Relaxed surfaces of B4C (Cm)

Miller indices refer to the conventional cell with roughly a = 8.8 Å, b = 5.6 Å, c = 5.1 Å, beta = 118.8°. A slab's termination, or an adsorbate's site, needn't be the most stable one. Unless it was free, the lattice is the bulk crystal's, which may come from another functional.

A (311) slab (72 B and 18 C atoms), relaxed in r2SCAN with the first 35 atoms held:
90
Lattice="7.5331 0 0 2.7139 8.1451 0 0 0 23.6604" pbc="T T F"
C 7.474 2.895 10.014
B 1.793 0.544 10.118
B 2.801 3.334 10.119
B 8.658 5.999 10.16
B 9.265 7.677 10.202
B 3.517 0.594 10.663
B 4.138 2.27 10.687
B 2.475 4.925 10.733
C 3.398 7.645 10.773
C 5.366 5.439 10.875
B 2.44 1.892 11.122
B 3.865 5.979 11.107
B 6.097 6.591 11.313
B 6.979 3.069 11.507
B 8.273 7.115 11.529
C 6.809 7.734 11.778
B 6.955 0.029 11.883
B 5.279 2.693 11.924
B 8.662 5.384 11.882
B 5.886 4.371 11.966
B 2.852 5.434 12.427
B 6.629 1.619 12.497
C 7.553 4.34 12.537
B 3.473 7.11 12.451
C 1.988 2.134 12.64
B 8.02 2.674 12.871
B 9.308 6.732 12.886
B 2.718 3.285 13.077
B 4.894 3.809 13.293
B 6.314 7.909 13.271
C 3.43 4.429 13.542
B 5.283 2.079 13.646
B 6.29 4.869 13.647
B 2.508 1.066 13.73
B 4.614 7.533 13.688
B 6.3 5.517 6.624
B 7.127 1.856 6.827
B 5.255 4.381 6.755
B 8.656 7.087 6.996
B 0.641 0.665 7.078
B 2.435 5.585 7.127
B 6.507 3.367 7.234
B 2.805 7.24 7.172
C 7.467 6.173 7.35
C 1.896 4.219 7.458
B 6.465 0.381 7.592
B 7.92 4.558 7.636
B 4.785 5.478 8.017
B 3.4 1.583 8.172
B 1.76 1.209 8.311
C 3.404 6.162 8.253
B 2.389 2.984 8.362
B 5.167 3.816 8.401
B 6.19 6.614 8.358
B 3.115 0.073 8.92
B 6.895 3.88 8.914
C 4.066 2.81 9.022
B 7.483 5.565 9.005
C 6.009 0.6 9.145
B 4.539 1.107 9.36
B 5.815 5.184 9.384
B 6.75 1.762 9.53
B 1.399 2.299 9.738
B 2.842 6.356 9.714
B 6.999 2.112 14.187
B 7.656 3.806 14.217
C 4.172 1.042 14.256
B 5.985 6.472 14.284
C 8.915 6.95 14.423
B 7.41 7.495 14.643
B 5.948 3.431 14.664
B 2.992 4.583 14.99
B 9.586 8.079 14.979
B 1.439 0.559 15.177
B 8.907 4.183 15.384
C 7.373 1.181 15.462
B 2.881 1.613 15.457
B 2.033 5.853 15.532
B 4.63 6.869 15.488
B 4.403 0.648 15.895
B 2.673 3.213 16.003
C 3.625 5.706 16.018
B 6.458 6.924 16.034
B 2.725 0.116 16.219
B 5.834 1.775 16.211
C 5.537 3.368 16.263
B 4.006 4.185 16.357
B 8.255 5.214 16.53
B 6.306 4.499 16.796
C 6.975 5.75 16.959

A (31-1) slab (96 B and 24 C atoms), relaxed in r2SCAN with the first 54 atoms held:
120
Lattice="5.5816 0 0 -0.2986 15.0632 0 0 0 23.479" pbc="T T F"
B 1.289 6.519 9.81
B 1.14 14.051 9.81
B 2.842 0.028 9.909
B 5.581 0 9.869
B 5.431 7.532 9.869
B 2.693 7.56 9.909
B 0.48 1.709 10.092
B 2.308 1.742 10.129
B 4.098 4.15 10.057
B 0.33 9.241 10.092
B 2.159 9.274 10.129
B 3.948 11.681 10.057
C 1.271 5.017 10.396
C 1.121 12.549 10.396
C 4.081 7.009 10.507
C 3.932 14.541 10.507
B 1.39 0.377 10.929
B 5 2.83 10.886
C 3.238 2.87 10.911
B 1.241 7.909 10.929
C 3.089 10.401 10.911
B 4.851 10.361 10.886
B -0.083 4.538 11.107
B 2.653 4.525 11.062
B -0.232 12.07 11.107
B 2.504 12.056 11.062
B 4.071 5.545 11.174
B 3.921 13.077 11.174
B 4.138 0.189 11.74
B 3.989 7.72 11.74
B 4.093 2.42 12.384
B 2.653 3.432 12.443
B 3.943 9.951 12.384
B 2.504 10.964 12.443
B 5.497 3.46 12.484
B 5.347 10.992 12.484
B 1.319 0.05 12.632
B 1.17 7.582 12.632
B 3.134 5.141 12.667
B 4.962 5.174 12.703
B 2.984 12.673 12.667
B 4.813 12.706 12.703
C 4.074 0.918 12.97
C 3.925 8.449 12.97
C 1.303 2.91 13.082
C 1.154 10.441 13.082
B 4.045 3.809 13.504
C 0.311 6.302 13.486
B 2.072 6.262 13.461
B 3.895 11.341 13.504
C 0.161 13.833 13.486
B 1.923 13.794 13.461
B 5.457 0.425 13.637
B 5.307 7.957 13.637
B 3.162 0.262 7.077
B 2.605 11.909 7.444
B 3.21 13.488 7.445
B 1.544 0.66 7.493
B 0.024 4.245 7.547
B 2.726 4.198 7.532
B -0.125 11.807 7.475
B 4.116 2.963 7.634
B 3.314 5.762 7.565
B 5.041 5.802 7.623
B 4.093 10.684 7.56
B 4.973 13.393 7.606
C 4.17 1.436 7.687
C 1.373 3.526 7.821
B 1.26 8.169 7.786
C 1.276 11.148 7.806
C 4.046 9.279 7.923
B 2.276 6.921 8.286
C 0.304 14.512 8.322
B -0.01 1.033 8.374
B 4.15 4.409 8.426
C 0.378 6.954 8.357
B 4.014 12.085 8.433
B 2.061 14.446 8.383
B 2.737 8.668 8.49
B 5.365 8.679 8.471
B 2.86 1.158 8.611
B 1.385 2.099 8.553
B 1.27 9.694 8.567
B 1.269 4.413 9.023
B 1.14 11.926 9.05
B 2.725 0.445 13.694
B 2.579 7.983 13.654
B 1.285 1.46 13.759
B 1.136 8.981 13.762
B 1.247 3.565 14.382
B 1.101 11.059 14.42
B 1.127 5.813 14.917
B 2.597 6.903 14.97
B 1.034 13.357 14.985
B 3.9 3.514 15.128
B 3.851 11.011 15.093
B 2.467 14.429 15.108
B 5.108 14.374 15.055
B 5.326 6.885 15.157
B 2.089 8.641 15.241
B 0.268 1.056 15.27
B 2.216 1.14 15.301
B 0.238 8.558 15.338
C 1.067 4.321 15.611
C 3.788 13.76 15.597
C 1.054 11.861 15.66
C 3.968 6.384 15.784
B 0.975 14.867 15.8
C 3.04 9.738 15.935
B 4.677 2.144 16.043
C 3.105 2.264 16.031
B 5.351 3.64 16.007
B 3.663 4.912 16.04
B 4.639 9.665 15.986
B 5.23 11.292 16.043
B 3.816 12.379 16.045
B 2.487 3.72 16.133
B 1.315 7.209 16.058
B 2.46 11.187 16.093
B 2.767 6.459 16.676

A (13-1) slab (72 B and 18 C atoms), relaxed in r2SCAN with the first 36 atoms held:
90
Lattice="7.7148 0 0 -3.0455 8.027 0 0 0 23.5276" pbc="T T F"
B 5.165 3.536 9.767
C 3.648 3.054 9.946
B 5.534 5.262 10.086
B 1.947 7.96 10.146
B 6.573 2.484 10.158
B 2.592 6.294 10.208
C 6.31 0.95 10.728
B 0.189 3.612 10.708
B -0.474 5.268 10.655
B 4.317 6.304 10.752
C 1.471 0.548 10.878
B 0.001 0 11.081
B 6.179 3.96 11.127
B -0.745 7.489 11.282
B 3.113 2.891 11.458
B 1.578 6.862 11.515
C 0.061 6.379 11.694
B 4.993 0.561 11.834
B 1.406 3.259 11.893
B 2.986 5.81 11.906
B 2.051 1.592 11.956
B 6.7 0.567 12.403
B 3.775 1.602 12.5
C 2.723 4.275 12.476
B 4.317 6.937 12.456
C 5.599 3.874 12.625
B 4.129 3.325 12.829
B 2.592 7.285 12.875
B 6.429 2.787 13.029
B -0.474 6.217 13.206
B 1.037 2.16 13.262
C -0.48 1.678 13.442
B 1.406 3.886 13.581
B -2.181 6.584 13.641
B 2.445 1.108 13.654
B -1.536 4.917 13.704
B 2.13 1.199 6.675
B -0.963 7.671 6.773
B 2.063 7.065 6.879
B 2.773 3.976 7.149
B 3.674 6.789 7.114
B 6.232 0.406 7.253
C 2.721 2.464 7.35
B 0.607 7.725 7.269
C 5.575 1.738 7.412
B 4.3 5.32 7.368
B 2.459 5.502 7.48
B 4.064 1.466 7.586
B 1.073 0.199 8.042
B -0.579 4.253 8.179
C 4.251 7.846 8.243
B 5.505 4.63 8.344
B 1.447 1.931 8.379
B 6.14 2.853 8.373
B -0.629 7.159 8.412
B 3.771 0.277 8.963
B 3.119 1.92 8.99
B 0.185 2.946 8.965
C -0.857 5.647 8.995
C 2.004 5.247 9.093
B 2.06 0.624 9.41
B 0.566 4.693 9.352
B 2.84 4.185 9.585
B 3.666 7.643 9.695
B 3.107 3.937 14.145
B 3.813 2.264 14.217
B 0.195 4.929 14.199
C -0.855 7.588 14.227
C 2.028 7.235 14.361
B 2.077 2.59 14.633
B 0.581 6.676 14.567
B 6.742 1.546 14.905
B 5.1 5.407 15.13
B 2.887 6.332 15.089
C 3.456 4.993 15.314
B 5.153 1.99 15.408
B -1.13 4.34 15.4
B -2.139 7.185 15.408
B 5.783 0.241 15.465
B 7.443 0.32 15.943
C 6.479 2.841 15.905
B 0.357 5.444 15.891
B -0.367 7.231 15.976
B 1.842 4.394 16.129
C 1.565 2.801 16.202
B -1.317 5.836 16.171
B 0.031 2.065 16.268
B 4.398 0.938 16.44
B 2.326 1.644 16.717
C 3.096 0.439 16.844

A (221) slab (72 B and 18 C atoms), relaxed in r2SCAN with the first 33 atoms held:
90
Lattice="5.1941 0 0 -1.0839 11.4861 0 0 0 24.0167" pbc="T T F"
B 0.038 0.669 10.219
B -0.544 6.372 10.17
B 0.965 7.248 10.404
C 0.813 2.049 10.53
B 0.956 5.46 10.493
B 4.09 9.259 10.454
B 4.879 2.9 10.761
B 3.672 0.269 11.02
C 3.746 3.728 11.014
C -0.495 7.862 11.107
B 2.576 9.964 11.127
B 4.596 5.058 11.325
B 4.08 10.827 11.356
B 1.935 6.438 11.672
B 3.667 6.547 11.666
B 1.504 2.133 11.984
B 1.003 7.917 12.033
B 3.014 3.009 12.219
B 3.004 1.222 12.307
B 0.944 5.021 12.268
C 1.777 9.296 12.344
B 0.649 10.147 12.575
B -0.558 7.516 12.834
C -0.484 10.975 12.829
C 1.553 3.624 12.922
B 4.624 5.726 12.941
B 1.45 0.819 13.139
B 0.934 6.588 13.171
B 3.983 2.199 13.486
B 0.521 2.309 13.481
B 3.051 3.678 13.847
B 2.468 9.381 13.798
B 3.978 10.256 14.033
B 0.763 11.429 6.826
B 2.578 3.726 6.868
B 3.237 2.333 7.028
B 1.099 9.323 7.018
C 1.868 10.532 6.986
B 1.181 6.157 7.333
C 0.818 0.745 7.407
C 1.668 4.746 7.563
B 1.154 7.725 7.608
B 1.703 1.969 7.704
B -0.303 6.903 7.699
B -0.238 8.639 7.762
B 4.161 3.326 8.053
B 0.696 3.545 8.069
B 2.654 10.63 8.346
B 3.2 4.788 8.409
B 2.474 6.982 8.38
B 0.048 0.02 8.557
C 3.823 6.239 8.625
B 3.197 1.938 8.709
B 4.12 9.713 8.733
C 1.737 8.027 9.238
C 3.776 0.581 9.311
B 1.622 2.671 9.319
B 1.691 4.432 9.277
B 2.565 9.312 9.527
B 3.163 3.505 9.567
B -0.089 10.698 9.867
B 1.638 10.785 9.865
B 3.012 0.788 14.018
C 3.777 5.057 14.069
B 3.957 8.469 14.141
B 2.665 5.87 14.494
B 1.506 1.504 14.746
B 1.503 3.272 14.655
C 1.504 6.706 14.72
C 2.535 10.909 14.651
B 3.038 2.324 14.965
B 2.363 8.062 15.013
B -0.256 9.474 15.341
B 1.458 9.599 15.288
B 4.412 5.055 15.507
B -1.004 11.036 15.776
B 0.586 6.044 15.915
B 0.63 4.095 15.979
B 3.902 8.02 15.985
C 0.951 0.905 16.145
B 2.417 10.756 16.331
B -0.094 2.015 16.435
C 3.604 2.178 16.488
C 4.403 6.493 16.512
B 2.457 8.948 16.503
B 2.581 0.851 16.628
B 4.215 3.695 16.7
B 3.847 9.67 16.709
B 1.83 5.092 16.758
B 3.455 5.312 16.96

A (33-2) slab (96 B and 24 C atoms), relaxed in r2SCAN with the first 44 atoms held:
120
Lattice="5.1941 0 0 -1.7815 14.358 0 0 0 24.7584" pbc="T T F"
B 4.534 0.217 10.248
B -0.352 10.805 10.223
B 2.175 5.08 10.292
B -0.514 6.535 10.33
B 3.288 9.881 10.256
B 1.193 13.679 10.267
C 0.285 7.923 10.353
C 2.691 12.886 10.747
B 3.043 0.948 10.912
B 1.28 2.342 10.944
B 4.654 3.782 11.052
B 3.166 6.269 11.267
C 0.497 11.151 11.545
B 1.23 12.551 11.619
B -1.471 13.994 11.649
B 3.154 4.494 11.707
B -0.485 5.417 11.675
B 1.059 8.291 11.719
B 2.62 9.188 11.699
B 0.26 14.05 11.744
B 4.547 1.147 11.782
C 0.152 2.535 11.805
C 2.557 7.498 12.199
B 1.128 9.918 12.363
B -0.635 11.312 12.395
B 2.74 12.752 12.503
B 3.033 0.881 12.719
C 0.364 5.763 12.996
B 4.575 0.029 13.126
B 1.097 7.163 13.07
B 3.589 8.606 13.101
B 0.926 2.904 13.17
B 2.486 3.8 13.151
B 0.127 8.662 13.195
B 2.632 10.117 13.233
B 1.239 13.464 13.158
C 3.431 11.506 13.256
C 2.424 2.11 13.65
B 0.995 4.53 13.814
B 4.426 5.925 13.847
B 2.606 7.364 13.954
B 1.118 9.851 14.17
C 0.231 0.375 14.448
B 0.963 1.775 14.522
B 3.05 2.905 7.041
C 2.68 13.031 7.227
B 5.039 0.048 7.349
B 2.357 1.47 7.344
B 1.56 5.453 7.315
B 0.193 7.992 7.328
C 2.433 4.272 7.423
B 4.171 1.637 7.474
B 1.461 2.928 7.523
B 0.174 6.381 7.512
B 1.611 7.284 7.494
B 3.344 10.09 7.452
B -0.456 10.876 7.473
B 1.402 13.229 7.819
C -0.469 9.285 7.938
B 3.299 11.753 7.943
B 1.458 0.239 8.106
B -0.003 2.72 8.398
C 2.638 7.529 8.644
B 3.12 4.685 8.839
B -0.545 5.521 8.823
B 3.261 8.949 8.751
B 0.595 10.428 8.774
B 2.304 10.468 8.817
B -0.001 0.959 8.86
B 1.501 1.808 8.878
B -0.374 11.961 8.865
C 0.416 13.339 8.893
B 1.234 7.642 9.209
C 4.611 3.914 9.325
B 3.193 6.326 9.474
B -0.413 9.168 9.658
B 3.286 11.676 9.801
C 2.425 2.186 10.124
B 3.139 3.581 10.186
B 0.446 5.021 10.222
B 3.47 3.229 14.547
B 0.01 3.284 14.646
C 3.265 6.102 14.648
B 1.093 8.091 14.594
B 2.654 9 14.593
B -0.978 11.846 14.625
B 0.585 12.731 14.612
B 2.499 4.724 14.674
C 0.512 11.049 15.099
B -0.915 13.487 15.229
B 4.348 0.547 15.41
B 2.478 1.989 15.395
B 0.995 4.492 15.626
C 3.443 9.368 15.922
B 4.043 6.499 15.976
B 0.313 7.392 15.977
B -0.97 10.701 15.985
B 1.539 12.15 16.038
B 1.044 2.767 16.069
B 2.569 3.655 16.061
B 3.262 12.221 16.086
B 0.594 13.686 16.126
C 3.105 0.728 16.153
C 0.349 5.702 16.517
B 4.023 8.074 16.746
B 0.561 10.889 16.935
B -0.933 13.446 17.042
B 2.516 9.254 17.056
B 0.428 1.795 17.29
C 3.562 3.98 17.328
B 4.108 5.386 17.312
B 1.328 6.713 17.282
B 4.077 1.024 17.403
B 3.046 6.811 17.358
B -0.881 11.747 17.364
B 0.51 12.54 17.389
B 0.481 8.27 17.465
C 0.213 0.384 17.637
B 4.016 2.687 17.598
C 1.18 9.567 17.56

A (110) slab (36 B and 9 C atoms), relaxed in r2SCAN with the first 15 atoms held:
45
Lattice="5.0451 0 0 2.1087 4.7468 0 0 0 25.8944" pbc="T T F"
C 1.252 0.234 11.11
B 4.247 3.457 11.113
B 4.641 0.303 11.16
B 3.638 1.833 11.151
B 2.109 1.452 11.998
B 5.753 3.805 12.013
B 3.638 0.762 12.62
B 4.256 4.529 12.558
C 1.369 2.582 12.822
B 2.433 3.348 13.381
C 3.523 4.098 13.928
B 4.247 1.222 14.178
B 5.753 2.185 14.234
B 0.74 0.526 14.785
B 4.256 2.926 14.757
B 2.057 2.146 6.601
B 1.788 0.452 6.749
C 6.319 3.525 6.728
B 4.723 3.635 6.775
B 3.659 2.392 7.441
B 7.09 4.709 7.439
B 2.196 3.08 8.133
B 3.573 4.087 8.114
C 4.305 1.141 8.276
B 5.38 1.925 8.785
C 1.413 2.623 9.449
B 3.653 0.743 9.695
B 4.25 4.544 9.662
B 2.146 1.475 10.254
B 5.784 3.819 10.262
C 3.359 1.688 15.619
B 4.258 0.158 15.651
B 1.711 1.751 15.671
B 5.75 3.285 15.658
B 4.206 2.926 16.506
B 0.743 0.504 16.579
B 4.206 1.277 17.051
B 5.734 2.199 17.09
C 3.591 4.071 17.398
B 4.783 4.408 18.292
C 3.306 1.098 18.42
B 6.061 3.158 18.539
B 2.303 2.183 18.603
B 2.552 3.866 18.604
B 4.216 0.028 18.977

A (110) slab (36 B and 9 C atoms), relaxed in r2SCAN with the first 15 atoms held:
45
Lattice="5.0451 0 0 2.1087 4.7468 0 0 0 25.8944" pbc="T T F"
C 1.252 0.234 11.11
B 4.247 3.457 11.113
B 4.641 0.303 11.16
B 3.638 1.833 11.151
B 2.109 1.452 11.998
B 5.753 3.805 12.013
B 3.638 0.762 12.62
B 4.256 4.529 12.558
C 1.369 2.582 12.822
B 2.433 3.348 13.381
C 3.523 4.098 13.928
B 4.247 1.222 14.178
B 5.753 2.185 14.234
B 0.74 0.526 14.785
B 4.256 2.926 14.757
B 2.055 2.145 6.602
B 1.789 0.45 6.741
C 6.316 3.525 6.732
B 4.72 3.638 6.773
B 3.658 2.395 7.442
B 7.09 4.707 7.441
B 2.196 3.08 8.133
B 3.574 4.087 8.116
C 4.304 1.142 8.273
B 5.38 1.927 8.78
C 1.412 2.622 9.449
B 3.652 0.743 9.693
B 4.249 4.543 9.662
B 2.146 1.475 10.253
B 5.784 3.819 10.262
B 4.251 0.158 15.649
C 3.359 1.687 15.618
B 1.711 1.753 15.667
B 5.749 3.281 15.658
B 4.213 2.927 16.516
B 0.73 0.505 16.575
B 4.186 1.275 17.057
B 5.749 2.188 17.096
C 3.583 4.07 17.407
B 4.79 4.449 18.257
C 3.238 1.145 18.415
B 2.131 2.166 18.503
B 2.449 3.89 18.477
B 6.001 3.19 18.598
B 4.191 0.11 18.979

A (11-1) slab (36 B and 9 C atoms), relaxed in r2SCAN with the first 17 atoms held:
45
Lattice="5.1941 0 0 0.1333 5.58 0 0 0 24.0648" pbc="T T F"
C 4.606 3.253 10.006
C 2.412 1.37 10.325
B 3.145 2.703 10.76
B 3.177 5.546 10.794
B 1.28 1.305 11.188
B 0.443 4.088 11.165
B 2.175 4.118 11.271
B 4.654 2.667 11.666
B 4.68 5.513 11.686
C 0.152 1.267 12.069
B 3.154 3.183 12.484
B 3.166 5.012 12.521
B 4.709 4.084 12.693
B 0.926 1.268 13.483
C 2.424 0.377 13.74
B 2.486 2.138 13.697
C 0.364 4.074 14.059
C 4.915 4.209 6.634
B 5.156 0.01 7.094
B 5.222 2.818 7.108
B 3.638 4.16 7.314
B 2.524 1.382 7.574
B 4.236 1.423 7.551
B 1.712 5.56 7.947
B 1.607 2.793 7.977
C 2.42 4.149 8.178
B 0.025 0.489 8.79
B 5.223 2.307 8.822
B 1.535 1.38 8.997
B 3.119 4.138 9.709
B 4.668 5.012 9.968
B 1.011 2.685 14.458
B 1.087 5.41 14.46
B 3.484 1.231 14.885
B 5.2 1.261 14.968
B 4.649 3.991 15.291
B 2.518 2.681 15.369
B 2.589 5.373 15.354
C 3.205 4.019 15.786
B 0.989 0.408 16.217
B 2.416 1.249 16.229
B 0.984 2.169 16.192
C 0.291 3.319 16.977
B 4.164 4.025 16.986
B 0.408 4.792 17.096

A (130) slab (72 B and 18 C atoms), relaxed in r2SCAN with the first 33 atoms held:
90
Lattice="5.0451 0 0 1.2811 11.8405 0 0 0 24.0138" pbc="T T F"
B 3.644 2.182 9.986
B 2.147 3.06 10.214
B 2.849 8.984 10.176
C 5.469 10.377 10.515
B 3.814 10.461 10.535
B 0.708 5.92 10.846
B 0 0.001 10.871
B 4.256 6.804 11.047
B 1.311 8.971 11.099
C 4.306 1.361 11.201
B 4.247 5.009 11.162
B 0.324 2.282 11.425
C 1.415 3.185 11.645
B 2.811 11.442 11.709
B 5.747 7.484 11.755
B 2.817 9.635 11.798
B 0.74 4.597 11.988
B 1.32 10.513 12.026
C 3.361 5.99 12.327
B 1.705 6.074 12.347
B 3.644 1.533 12.658
B 4.217 7.455 12.683
B 2.147 2.417 12.859
B 4.247 4.583 12.911
B 2.139 0.621 12.973
C 3.478 8.814 13.013
B 4.542 9.736 13.237
B 5.747 7.054 13.521
C 5.632 10.638 13.457
B 3.638 3.096 13.566
B 0.708 5.248 13.61
B 3.676 0.209 13.8
B 4.256 6.126 13.838
C 3.204 7.481 7.093
B 3.521 2.779 7.276
B 1.679 7.528 7.259
B 3.977 8.88 7.274
B 1.177 0.106 7.378
B 4.05 6.122 7.416
B 2.125 3.492 7.499
C 3.427 10.508 7.516
B 2.076 1.708 7.609
B 4.828 10.958 7.574
C 4.64 0.065 7.901
B 3.558 4.417 7.961
B 5.556 6.608 8.107
B 5.555 8.518 8.075
B 3.755 1.432 8.304
B 4.169 7.561 8.501
C 1.222 2.839 8.708
B 4.626 2.978 8.664
B 2.055 4.394 8.993
B 2.862 10.336 9.047
C 1.294 5.754 9.318
B 1.304 9.411 9.344
B 1.338 11.17 9.271
B 2.17 1.456 9.354
B 2.358 6.666 9.614
B 3.626 3.999 9.853
C 3.462 7.547 9.917
B 1.542 0.014 10.005
C 1.269 1.615 14.136
B 4.663 1.661 14.152
B 2.844 9.012 14.436
B 2.131 3.078 14.508
B 1.346 9.882 14.645
B 2.164 0.239 14.736
B 1.345 8.136 14.738
C 1.369 4.419 14.829
B 3.693 2.643 15.282
C 3.451 6.252 15.305
B 2.868 10.608 15.396
B 3.679 0.833 15.464
B 2.09 5.562 15.627
B 2.974 7.727 15.618
B 2.207 1.751 15.698
C 5.534 9.099 15.853
B 3.932 9.169 15.886
B 4.536 3.811 16.136
B 4.449 5.529 16.241
B 1.297 10.486 16.354
B 0.836 4.72 16.486
B 1.35 7.868 16.538
C 4.444 0.02 16.581
B 0.861 6.326 16.72
B 0.764 3.094 17.019
B 2.91 10.053 16.99
C 1.441 1.848 17.089
B 2.886 8.488 17.103
B 0.396 0.868 17.154

A (010) slab with CO added as an adsorbate (96 B, 25 C and 1 O atoms), relaxed in r2SCAN with the first 64 atoms held:
122
Lattice="4.2174 7.6703 0 -5.8727 7.6703 0 0 0 24.4164" pbc="T T F"
B 0.286 5.669 5.392
B -0.541 13.34 5.392
B -0.997 4.714 5.931
B -4.565 7.236 5.881
B 0.48 7.236 5.881
B -1.825 12.385 5.931
B -1.824 3.166 6.153
B -2.652 10.836 6.153
B 0.484 2.369 6.534
B -0.344 10.04 6.534
C -0.805 1.694 6.648
B -0.978 7.693 6.602
B 4.067 7.693 6.602
C -1.632 9.364 6.648
C 1.652 3.232 6.66
C -1.743 6.121 6.693
C 3.302 6.121 6.693
B -3.413 6.183 6.724
B 1.632 6.183 6.724
C 0.824 10.903 6.66
B 0.723 4.655 6.754
B -0.104 12.325 6.754
B -4.4 7.496 7.603
B 0.645 7.496 7.603
B -0.811 4.912 7.711
B -1.639 12.582 7.711
B -1.381 1.954 8.142
B -0.846 6.69 8.138
B -2.209 9.624 8.142
B -1.674 14.36 8.138
B -4.376 5.727 8.183
B 0.669 5.727 8.183
B -3.749 10.481 8.167
B 1.297 10.481 8.167
B -3.736 8.77 8.621
B 1.309 8.77 8.621
B -1.428 3.66 8.726
B -2.255 11.331 8.726
B -2.646 6.181 9.503
B 2.399 6.181 9.503
C -1.548 7.104 9.537
C 3.498 7.104 9.537
B -2.214 8.556 9.541
B 2.831 8.556 9.541
C 1.222 2.327 9.561
B -0.427 2.414 9.571
B 2.075 3.841 9.585
C -3.713 5.234 9.572
C 1.333 5.234 9.572
C 0.394 9.997 9.561
B -1.254 10.084 9.571
B 1.247 11.511 9.585
B -3.767 8.757 10.427
B 1.278 8.757 10.427
B -1.442 3.633 10.508
B -2.27 11.303 10.508
B -4.371 5.731 10.939
B 0.674 5.731 10.939
B -0.824 6.638 10.906
B -1.652 14.309 10.906
B -1.435 1.896 10.977
B -2.263 9.566 10.977
B -3.761 10.473 11.011
B 1.284 10.473 11.011
B -4.379 7.461 11.43
B 0.669 7.461 11.435
B -0.833 4.935 11.466
B -1.665 12.605 11.486
C -0.785 1.375 12.344
C -1.613 9.04 12.346
C 0.513 10.944 12.31
B 0.258 2.342 12.386
C 1.36 3.261 12.352
B 0.698 4.719 12.366
B -3.361 6.239 12.37
C -1.715 6.165 12.373
B 1.673 6.225 12.364
C 3.322 6.154 12.375
B -0.86 7.647 12.366
B 4.175 7.654 12.351
B -0.556 9.999 12.364
B -0.118 12.398 12.374
B 0.686 7.439 13.248
B -4.374 7.458 13.23
B -0.85 4.946 13.252
B -1.64 12.606 13.29
B 1.227 10.455 13.641
B -2.298 9.54 13.696
B 2.73 9.59 13.682
B -3.831 10.441 13.714
B 0.717 5.712 13.823
B -4.322 5.76 13.821
B -0.803 6.641 13.832
B -1.656 14.349 13.818
B -1.516 3.658 14.158
B -3.805 8.724 14.187
B 1.262 8.749 14.187
B -2.249 11.264 14.208
C 1.143 2.299 15.041
C 0.302 9.941 14.996
B -1.286 10.023 15.043
B -0.503 2.521 15.118
C 1.594 5.232 15.088
B -2.325 8.499 15.219
B 2.762 8.7 15.182
B 1.133 11.325 15.163
B -3.755 11.469 15.228
C -3.56 5.176 15.31
C -1.378 7.102 15.342
C 3.598 7.31 15.301
B 2.588 6.235 15.417
B -2.008 5.629 15.664
B -1.503 3.92 15.937
B -0.071 7.684 15.89
B -4.03 8.753 15.93
B -2.042 11.34 15.949
B -5.053 7.287 15.998
B 1.101 8.863 15.995
C -0.462 13.354 16.03
B -2.625 9.857 16.342
B 2.341 10.053 16.368
O -1.469 12.582 16.451

A (010) slab (96 B and 24 C atoms), relaxed in r2SCAN with the first 64 atoms held:
120
Lattice="4.2174 7.6703 0 -5.8727 7.6703 0 0 0 24.4164" pbc="T T F"
B 0.286 5.669 5.392
B -0.541 13.34 5.392
B -0.997 4.714 5.931
B -4.565 7.236 5.881
B 0.48 7.236 5.881
B -1.825 12.385 5.931
B -1.824 3.166 6.153
B -2.652 10.836 6.153
B 0.484 2.369 6.534
B -0.344 10.04 6.534
C -0.805 1.694 6.648
B -0.978 7.693 6.602
B 4.067 7.693 6.602
C -1.632 9.364 6.648
C 1.652 3.232 6.66
C -1.743 6.121 6.693
C 3.302 6.121 6.693
B -3.413 6.183 6.724
B 1.632 6.183 6.724
C 0.824 10.903 6.66
B 0.723 4.655 6.754
B -0.104 12.325 6.754
B -4.4 7.496 7.603
B 0.645 7.496 7.603
B -0.811 4.912 7.711
B -1.639 12.582 7.711
B -1.381 1.954 8.142
B -0.846 6.69 8.138
B -2.209 9.624 8.142
B -1.674 14.36 8.138
B -4.376 5.727 8.183
B 0.669 5.727 8.183
B -3.749 10.481 8.167
B 1.297 10.481 8.167
B -3.736 8.77 8.621
B 1.309 8.77 8.621
B -1.428 3.66 8.726
B -2.255 11.331 8.726
B -2.646 6.181 9.503
B 2.399 6.181 9.503
C -1.548 7.104 9.537
C 3.498 7.104 9.537
B -2.214 8.556 9.541
B 2.831 8.556 9.541
C 1.222 2.327 9.561
B -0.427 2.414 9.571
B 2.075 3.841 9.585
C -3.713 5.234 9.572
C 1.333 5.234 9.572
C 0.394 9.997 9.561
B -1.254 10.084 9.571
B 1.247 11.511 9.585
B -3.767 8.757 10.427
B 1.278 8.757 10.427
B -1.442 3.633 10.508
B -2.27 11.303 10.508
B -4.371 5.731 10.939
B 0.674 5.731 10.939
B -0.824 6.638 10.906
B -1.652 14.309 10.906
B -1.435 1.896 10.977
B -2.263 9.566 10.977
B -3.761 10.473 11.011
B 1.284 10.473 11.011
B -4.382 7.463 11.432
B 0.671 7.46 11.432
B -0.831 4.935 11.472
B -1.67 12.606 11.486
C 1.364 3.268 12.337
C -1.618 9.029 12.347
C 0.512 10.939 12.32
C -0.781 1.389 12.352
B 0.293 2.328 12.362
B 0.71 4.724 12.365
B -3.368 6.241 12.37
C -1.716 6.164 12.375
B 1.679 6.227 12.358
C 3.323 6.152 12.377
B -0.856 7.646 12.366
B 4.175 7.652 12.361
B -0.582 10.008 12.363
B -0.137 12.398 12.369
B 0.696 7.436 13.242
B -4.377 7.453 13.236
B -0.823 4.955 13.258
B -1.654 12.602 13.303
B 1.205 10.423 13.64
B -1.462 1.945 13.694
B -2.301 9.518 13.709
B -3.809 10.445 13.69
B -4.317 5.738 13.845
B 0.738 5.715 13.82
B -0.792 6.648 13.839
B -1.643 14.326 13.826
B -1.44 3.682 14.203
B -3.822 8.744 14.188
B 1.269 8.741 14.178
B -2.309 11.284 14.22
C 0.309 9.933 14.943
C -3.388 5.134 14.975
B -1.271 10.041 15.018
C 1.149 2.299 15.063
B -0.485 2.507 15.132
C 1.511 5.215 15.139
B -2.363 8.49 15.208
B 2.737 8.707 15.221
B -3.794 11.392 15.186
B 1.145 11.352 15.209
C 3.53 7.21 15.287
C -1.374 7.092 15.359
B 2.424 6.215 15.481
B -1.998 5.584 15.592
B -5.305 7.643 15.904
B -0.086 7.644 15.931
B -2.27 10.973 15.944
B -1.457 3.906 15.999
B -4.035 8.667 15.99
B 1.062 8.894 15.957
B 2.375 10.059 16.371
B -3.213 9.914 16.621
